Relaxed structures from a DFT study of a Si dangling bond (backed by three Si) near the interface of Al2O3 on Si(001)

They can include metastable forms and reference structures, such as a clean host or a free molecule. Learned potentials proposed many of the starting structures, and made any amorphous part.

A reaction's end (Al54H4O93Si104), relaxed in HSE06:
255
Lattice="10.8885 0 0 0 10.8885 0 0.0498 0.3116 31.9149" pbc="T T T"
O 1.421 4.229 0.088
O 4.016 7.093 0.13
Si 0.217 5.291 0.546
Si 5.093 5.926 0.537
Si 5.996 10.425 0.508
Si 8.365 2.582 0.555
Si 10.689 0.46 0.685
Si 2.541 3.184 0.727
Si 3.022 8.249 0.734
Si 7.727 8.767 0.669
Si 6.86 1.339 1.845
Si 1.367 6.956 1.826
Si 9.545 4.169 1.893
Si 6.787 6.977 1.857
Si 9.489 9.71 1.894
Si 1.414 1.552 1.99
Si 4.098 4.342 1.99
Si 4.297 9.679 2.009
Si 2.833 0.156 3.249
Si 5.51 2.841 3.158
Si 8.188 5.596 3.177
Si 0.024 8.321 3.184
Si 10.879 2.864 3.341
Si 2.701 5.659 3.322
Si 8.199 0.144 3.356
Si 5.529 8.274 3.385
Si 4.15 1.543 4.606
Si 6.846 4.219 4.555
Si 9.548 6.964 4.57
Si 1.41 9.675 4.563
Si 9.553 1.506 4.697
Si 1.375 4.252 4.654
Si 4.096 6.962 4.684
Si 6.873 9.649 4.712
Si 0.065 0.131 5.971
Si 5.484 0.165 5.995
Si 2.765 2.88 5.973
Si 8.184 2.897 5.99
Si 0.014 5.621 5.979
Si 5.484 5.565 5.956
Si 2.741 8.341 5.991
Si 8.239 8.29 6.019
Si 1.409 1.503 7.336
Si 4.128 4.231 7.33
Si 9.555 4.252 7.345
Si 6.842 6.926 7.339
Si 1.392 6.971 7.348
Si 4.109 9.69 7.348
Si 9.603 9.673 7.346
Si 6.844 1.525 7.361
Si 2.753 0.147 8.712
Si 8.234 0.151 8.692
Si 0.032 2.868 8.687
Si 5.474 2.889 8.702
Si 2.775 5.597 8.683
Si 8.205 5.596 8.716
Si 0.053 8.331 8.716
Si 5.481 8.312 8.687
Si 4.119 1.515 10.039
Si 1.403 4.234 10.03
Si 6.867 9.671 10.037
Si 9.572 1.511 10.087
Si 6.847 4.233 10.069
Si 4.135 6.946 10.066
Si 9.566 6.986 10.053
Si 1.395 9.681 10.095
Si 5.524 0.181 11.361
Si 2.744 2.853 11.386
Si 8.178 2.862 11.437
Si 0.047 5.618 11.366
Si 5.535 5.617 11.44
Si 2.763 8.298 11.42
Si 8.211 8.325 11.437
Si 0.031 0.145 11.474
Si 4.162 4.182 12.69
Si 9.543 4.295 12.702
Si 4.187 9.69 12.67
Si 1.405 1.523 12.81
Si 6.832 1.488 12.832
Si 1.383 6.936 12.779
Si 9.523 9.686 12.848
Si 6.905 6.969 12.851
Si 2.824 5.523 14.005
Si 10.842 2.945 14.053
Si 5.531 8.425 14.099
Si 2.862 10.997 14.056
Si 5.452 2.869 14.16
Si 8.28 5.576 14.22
Si 10.88 8.279 14.16
Si 8.153 0.151 14.268
Si 4.156 6.97 15.258
Si 1.44 4.195 15.356
Si 1.446 9.674 15.355
Si 9.5 1.66 15.514
Si 6.837 4.199 15.526
Si 4.105 1.48 15.552
Si 9.601 6.946 15.679
Si 6.772 9.688 15.708
Si 0.471 0.609 16.392
Si 2.158 2.289 16.557
Si 5.702 5.908 16.639
Si 2.676 8.136 16.609
Si 0.52 5.808 16.754
Si 7.958 2.73 17.036
Si 7.979 8.109 17.018
Si 5.602 0.438 17.083
O 1.571 7.021 17.14
O 6.857 6.918 17.273
O 6.973 1.385 17.499
H 0.163 0.319 17.822
H 4.926 5.356 17.766
O 3.59 8.711 17.795
O 2.178 2.359 18.219
O 0.443 5.046 18.203
O 8.522 8.761 18.386
O 8.285 3.347 18.466
O 5.203 0.381 18.717
Al 1.065 3.627 19.245
Al 1.612 0.855 19.279
O 1.487 10.035 19.286
Al 7.03 0.89 19.4
Al 3.73 8.264 19.452
O 8.786 0.607 19.601
O 2.5 4.667 19.606
O 5.428 7.606 19.617
O 0.347 2.052 19.682
O 5.409 4.7 19.829
Al 1.16 6.045 19.753
O 7.918 5.609 19.861
Al 8.648 9.633 19.927
O 2.244 7.475 19.996
Al 7.639 3.772 20.14
Al 6.257 6.148 20.052
O 10.691 7.201 20.095
O 6.584 2.296 20.308
O 6.911 10.165 20.303
Al 4.449 0.215 20.401
Al 0.855 8.78 20.354
O 2.904 1.057 20.492
Al 9.835 1.597 20.626
Al 3.904 4.423 20.585
O 0.277 4.673 20.571
Al 9.121 6.628 20.702
O 4.289 9.409 20.681
O 10.166 9.62 20.808
Al 6.026 8.722 20.961
O 8.077 8.104 21.08
O 9.071 3.126 21.155
O 4.14 3.029 21.634
O 6.119 6.6 21.798
O 5.235 0.73 21.912
O 10.617 0.922 22.039
O 3.415 5.49 22.016
Al 2.82 1.897 22.053
Al 5.859 2.495 22.06
O 6.937 4.049 22.053
Al 10.441 4.436 22.141
O 1.376 9.197 22.113
O 9.09 5.688 22.229
O 1.54 3.108 22.382
Al 10.645 10.028 22.517
O 6.218 9.135 22.728
Al 4.664 6.46 22.759
O 7.37 1.665 22.904
Al 8.208 8.438 22.884
Al 6.67 10.927 22.904
Al 8.332 3.115 22.962
Al 2.18 4.637 22.981
O 0.726 5.598 23.052
Al 7.229 5.569 23.097
O 9.997 8.297 23.181
O 2.176 0.877 23.319
O 3.988 7.961 23.256
O 8.35 10.21 23.251
O 10.078 3.162 23.43
Al 2.43 8.758 23.406
Al 0.437 1.801 23.499
Al 10.909 6.985 23.944
O 5.299 2.727 23.97
O 5.494 5.562 23.993
O 7.659 7.145 23.956
O 10.75 10.815 24.241
O 7.97 4.347 24.302
Al 4.984 9.172 24.272
O 2.993 4.141 24.445
O 5.731 10.822 24.488
O 1.472 7.83 24.572
Al 4.759 4.198 24.708
O 3.202 9.745 24.718
Al 9.137 10.472 24.834
Al 2.149 0.434 25.076
Al 5.087 1.418 25.087
O 1.055 2.049 25.283
O 10.274 6.144 25.356
Al 8.884 5.06 25.588
Al 7.404 7.677 25.644
O 5.716 8.29 25.642
O 3.454 1.561 25.675
O 8.562 9.036 25.695
Al 2.34 3.134 25.847
O 8.545 0.586 26.188
Al 2.011 8.436 26.192
O 7.737 6.098 26.439
O 1.449 10.22 26.439
O 4.514 4.338 26.484
O 5.88 2.001 26.569
O 1.863 4.88 26.61
O 9.878 4.22 26.81
O 3.479 7.431 26.753
Al 0.286 5.744 26.92
Al 3.421 5.699 27.063
Al 7.36 1.361 27.188
O 0.81 7.518 27.179
Al 5.202 8.111 27.417
Al 8.235 9.754 27.352
O 2.774 2.868 27.715
Al 4.747 2.862 27.688
O 7.257 8.285 27.666
Al 0.423 10.859 27.748
O 9.946 9.726 27.941
Al 9.679 2.98 27.996
O 7.97 2.644 28.175
Al 7.629 6.588 28.163
O 7.064 10.88 28.228
O 10.627 1.523 28.33
O 5.667 6.539 28.258
O 4.703 9.42 28.385
O 9.444 6.893 28.534
Al 10.649 8.138 28.472
O 0.514 5.234 28.683
O 4.449 1.352 28.793
Al 1.916 4.2 28.788
O 3.338 5.27 28.835
O 1.808 10.953 28.942
Al 2.72 1.548 28.952
O 5.622 3.778 28.961
Al 5.467 10.745 29.134
O 7.974 5.226 29.288
Al 5.016 5.399 29.416
Al 7.306 3.638 29.534
Al 9.823 5.415 29.622
O 9.907 3.514 29.681
O 1.658 2.72 29.856
O 0.56 8.614 29.869
Al 10.874 2.09 30.17
Al 1.402 9.957 30.384
O 5.71 10.902 30.853
O 0.409 0.459 31.041
O 5.516 5.574 31.038
O 7.542 3.173 31.161
O 10.293 6.008 31.178
H 8.199 8.698 31.204
O 2.596 9.609 31.526
H 3.38 2.857 31.555
O 9.787 2.001 31.893

A reaction's end (Al54H4O93Si104), relaxed in HSE06:
255
Lattice="10.8885 0 0 0 10.8885 0 0.0498 0.3116 31.9149" pbc="T T T"
O 1.449 4.248 0.092
O 4.04 7.115 0.177
Si 7.879 8.726 0.34
Si 0.23 5.301 0.541
Si 4.868 5.771 0.471
Si 6.086 10.366 0.481
Si 8.364 2.587 0.557
Si 10.669 0.438 0.697
Si 2.523 3.163 0.737
Si 3.023 8.281 0.772
H 6.266 6.239 1.097
Si 6.866 1.323 1.833
Si 1.361 6.977 1.835
Si 9.556 4.186 1.89
Si 9.424 9.689 1.865
Si 1.398 1.543 1.997
Si 7.104 7.315 2.023
Si 4.339 9.715 1.995
Si 4.045 4.298 2.068
Si 2.858 0.175 3.245
Si 5.556 2.844 3.168
Si 8.265 5.637 3.224
Si 0.019 8.367 3.174
Si 10.884 2.879 3.346
Si 8.219 0.161 3.351
Si 2.683 5.692 3.35
Si 5.514 8.319 3.418
Si 4.167 1.565 4.612
Si 6.865 4.261 4.558
Si 9.608 7.001 4.614
Si 1.423 9.702 4.557
Si 9.555 1.527 4.703
Si 1.375 4.263 4.672
Si 4.104 6.976 4.705
Si 6.893 9.687 4.726
Si 0.078 0.155 5.971
Si 5.5 0.193 6.01
Si 2.78 2.898 5.98
Si 8.198 2.929 5.995
Si 0.045 5.642 6.016
Si 5.499 5.586 5.971
Si 8.253 8.316 6.031
Si 2.747 8.368 5.996
Si 1.421 1.522 7.341
Si 4.141 4.25 7.34
Si 6.857 6.95 7.349
Si 6.86 1.555 7.37
Si 9.565 4.274 7.36
Si 1.418 6.997 7.371
Si 4.121 9.712 7.353
Si 9.619 9.699 7.353
Si 2.763 0.166 8.719
Si 8.249 0.176 8.697
Si 0.044 2.886 8.694
Si 5.486 2.909 8.713
Si 2.796 5.618 8.698
Si 8.215 5.617 8.729
Si 5.493 8.333 8.693
Si 0.064 8.354 8.726
Si 4.13 1.533 10.046
Si 1.416 4.253 10.036
Si 6.88 9.693 10.04
Si 9.585 1.53 10.095
Si 6.858 4.253 10.078
Si 4.152 6.965 10.078
Si 9.577 7.007 10.061
Si 1.408 9.7 10.104
Si 5.534 0.198 11.366
Si 2.753 2.869 11.392
Si 8.188 2.878 11.443
Si 0.057 5.635 11.371
Si 5.548 5.635 11.45
Si 2.774 8.315 11.426
Si 8.22 8.344 11.441
Si 0.042 0.162 11.481
Si 4.172 4.197 12.695
Si 9.553 4.311 12.707
Si 4.198 9.707 12.673
Si 1.415 1.539 12.816
Si 6.841 1.503 12.837
Si 1.393 6.951 12.783
Si 6.917 6.985 12.858
Si 9.533 9.701 12.852
Si 2.831 5.536 14.008
Si 10.85 2.959 14.057
Si 5.538 8.438 14.102
Si 2.87 11.01 14.06
Si 5.46 2.881 14.164
Si 8.288 5.588 14.225
Si 10.888 8.291 14.163
Si 8.16 0.164 14.271
Si 4.163 6.983 15.26
Si 1.449 4.206 15.359
Si 1.454 9.684 15.357
Si 9.507 1.672 15.516
Si 6.845 4.21 15.531
Si 4.112 1.492 15.555
Si 9.609 6.957 15.68
Si 6.78 9.699 15.709
Si 0.477 0.62 16.391
Si 2.164 2.298 16.559
Si 5.707 5.918 16.64
Si 2.681 8.145 16.611
Si 0.525 5.816 16.756
Si 7.963 2.736 17.039
Si 7.985 8.116 17.018
Si 5.607 0.445 17.082
O 1.576 7.029 17.141
O 6.862 6.928 17.272
O 6.977 1.391 17.499
H 0.168 0.329 17.82
H 4.929 5.368 17.766
O 3.594 8.717 17.799
O 2.178 2.362 18.221
O 0.444 5.051 18.202
O 8.527 8.765 18.385
O 8.292 3.349 18.469
O 5.207 0.382 18.715
Al 1.062 3.627 19.245
Al 1.609 0.853 19.276
O 1.48 10.033 19.282
Al 7.031 0.888 19.399
Al 3.731 8.26 19.453
O 8.787 0.605 19.6
O 2.497 4.666 19.604
O 5.428 7.601 19.618
O 0.346 2.051 19.682
O 5.409 4.696 19.823
Al 1.158 6.044 19.753
O 7.918 5.607 19.861
Al 8.647 9.632 19.928
O 2.243 7.473 19.995
Al 7.639 3.77 20.141
Al 6.257 6.144 20.053
O 10.689 7.2 20.095
O 6.585 2.294 20.304
O 6.911 10.163 20.303
Al 4.448 0.211 20.397
Al 0.853 8.778 20.352
O 2.902 1.051 20.487
Al 9.835 1.594 20.626
Al 3.904 4.42 20.579
O 0.272 4.672 20.568
Al 9.119 6.626 20.703
O 4.289 9.406 20.679
O 10.164 9.616 20.809
Al 6.026 8.72 20.958
O 8.073 8.1 21.078
O 9.072 3.124 21.155
O 4.138 3.024 21.626
O 6.117 6.591 21.799
O 5.236 0.724 21.907
O 10.612 0.916 22.039
Al 2.818 1.893 22.047
O 6.935 4.043 22.049
O 3.412 5.486 22.008
Al 5.858 2.489 22.054
Al 10.435 4.429 22.137
O 1.374 9.193 22.111
O 9.086 5.683 22.228
O 1.532 3.101 22.368
Al 10.641 10.02 22.517
O 6.217 9.127 22.725
Al 4.66 6.453 22.756
O 7.369 1.658 22.898
Al 8.202 8.431 22.885
Al 6.669 10.92 22.9
Al 8.329 3.108 22.961
Al 2.173 4.631 22.967
O 0.721 5.591 23.048
Al 7.224 5.563 23.095
O 9.992 8.288 23.177
O 2.178 0.876 23.317
O 3.984 7.953 23.254
O 8.348 10.202 23.253
O 10.075 3.157 23.429
Al 2.425 8.751 23.405
Al 0.435 1.797 23.494
Al 10.901 6.975 23.941
O 5.294 2.714 23.957
O 5.487 5.552 23.99
O 7.652 7.137 23.957
O 10.753 10.8 24.239
O 7.96 4.336 24.298
Al 4.98 9.163 24.269
O 2.988 4.122 24.422
O 5.727 10.811 24.482
O 1.464 7.822 24.569
Al 4.75 4.183 24.694
O 3.197 9.741 24.713
Al 9.14 10.461 24.836
Al 2.142 0.427 25.073
Al 5.08 1.406 25.075
O 1.048 2.038 25.275
O 10.257 6.135 25.351
Al 8.871 5.048 25.585
Al 7.401 7.668 25.648
O 5.711 8.282 25.641
O 3.451 1.557 25.678
O 8.562 9.027 25.697
Al 2.326 3.131 25.835
O 8.554 0.578 26.189
Al 2 8.424 26.191
O 7.727 6.083 26.438
O 1.446 10.209 26.441
O 4.484 4.315 26.469
O 5.882 1.987 26.551
O 1.834 4.87 26.558
O 3.471 7.415 26.74
O 9.864 4.205 26.805
Al 0.268 5.728 26.913
Al 3.377 5.681 27.021
Al 7.357 1.345 27.18
O 0.804 7.499 27.175
Al 5.194 8.096 27.412
Al 8.235 9.739 27.358
Al 4.727 2.824 27.659
O 2.741 2.853 27.714
O 7.259 8.27 27.66
Al 0.42 10.839 27.755
O 9.945 9.706 27.949
Al 9.681 2.96 27.989
O 7.973 2.621 28.173
Al 7.627 6.577 28.164
O 7.055 10.866 28.218
O 10.632 1.508 28.332
O 5.671 6.529 28.252
O 4.7 9.4 28.39
O 9.45 6.861 28.518
Al 10.647 8.116 28.477
O 0.511 5.202 28.67
O 4.433 1.33 28.77
Al 1.904 4.17 28.803
O 3.314 5.252 28.792
O 5.624 3.743 28.917
Al 2.708 1.528 28.951
O 1.8 10.933 28.951
Al 5.464 10.728 29.138
O 7.957 5.216 29.296
Al 4.995 5.351 29.337
Al 7.304 3.616 29.523
Al 9.818 5.393 29.617
O 9.9 3.496 29.677
O 1.657 2.698 29.878
O 0.584 8.582 29.862
Al 10.863 2.071 30.18
Al 1.391 9.94 30.395
O 5.694 10.917 30.854
O 0.394 0.441 31.049
O 5.348 5.459 31
O 7.54 3.188 31.163
O 10.314 5.99 31.162
O 2.59 9.605 31.539
H 3.403 2.867 31.58
O 9.789 2.005 31.899
